Relaxed structures from a DFT study of the (11-22) twin boundary in WC-type MoP

They can include metastable forms and reference structures, such as a clean host or a free molecule. Learned potentials proposed many of the starting structures, and made any amorphous part.

One form of the boundary (MoP), relaxed in r2SCAN:
{"group": "P2_12_12_1", "cell": {"a": 4.537, "b": 5.604, "c": 27.383}, "sites": [["Mo", "4a", 0.1118, 0.1254, 0.3942], ["Mo", "4a", 0.12, 0.3724, 0.6884], ["Mo", "4a", 0.1252, 0.3699, 0.5265], ["Mo", "4a", 0.1277, 0.1282, 0.2291], ["Mo", "4a", 0.1356, 0.3729, 0.854], ["Mo", "4a", 0.1425, 0.1295, 0.063], ["P", "4a", 0.1158, 0.5397, 0.6058], ["P", "4a", 0.1199, 0.9616, 0.312], ["P", "4a", 0.128, 0.5377, 0.7712], ["P", "4a", 0.1311, 0.9513, 0.4808], ["P", "4a", 0.1371, 0.9602, 0.1464], ["P", "4a", 0.1522, 0.5401, 0.9385]]}

The cleaved cell (24 Mo and 24 P atoms, net moment 2.1 μB), relaxed in r2SCAN:
48
Lattice="5.6036 0 0 0 4.5373 0 0 0 40.3826" pbc="T T F"
P 0.23 2.934 7.08
Mo 4.9 0.641 7.293
P 2.917 1.751 8.062
Mo 2.07 4.002 8.316
P 0.237 0.6 9.4
Mo 4.846 2.884 9.39
Mo 2.111 1.752 10.499
P 3.016 4.006 10.509
P 0.217 2.851 11.626
Mo 4.877 0.59 11.665
P 3.015 1.708 12.766
Mo 2.087 3.976 12.781
P 0.214 0.555 13.917
Mo 4.886 2.829 13.914
Mo 2.088 1.684 15.031
P 3.02 3.953 15.047
Mo 4.894 0.527 16.19
P 0.223 2.791 16.179
P 3.023 1.67 17.296
Mo 2.094 3.919 17.29
P 0.223 0.453 18.507
Mo 4.882 2.765 18.465
Mo 2.072 1.711 19.464
P 3.074 4.008 19.664
P 5.332 1.739 20.719
Mo 0.73 3.979 20.919
Mo 3.524 0.496 21.918
P 2.578 2.722 21.876
Mo 0.707 1.65 23.093
P 5.382 3.939 23.087
P 2.579 0.523 24.204
Mo 3.511 2.796 24.193
P 5.385 1.684 25.336
Mo 0.714 3.953 25.352
Mo 3.52 0.56 26.468
P 2.588 2.824 26.465
Mo 0.715 1.707 27.602
P 5.391 3.977 27.616
Mo 3.529 2.859 28.718
P 2.585 0.582 28.757
P 5.389 1.738 29.874
Mo 0.691 4.021 29.883
Mo 3.56 0.615 30.993
P 2.565 2.868 30.983
Mo 0.732 1.733 32.066
P 5.489 4.019 32.321
Mo 3.505 2.91 33.09
P 2.571 0.666 33.303
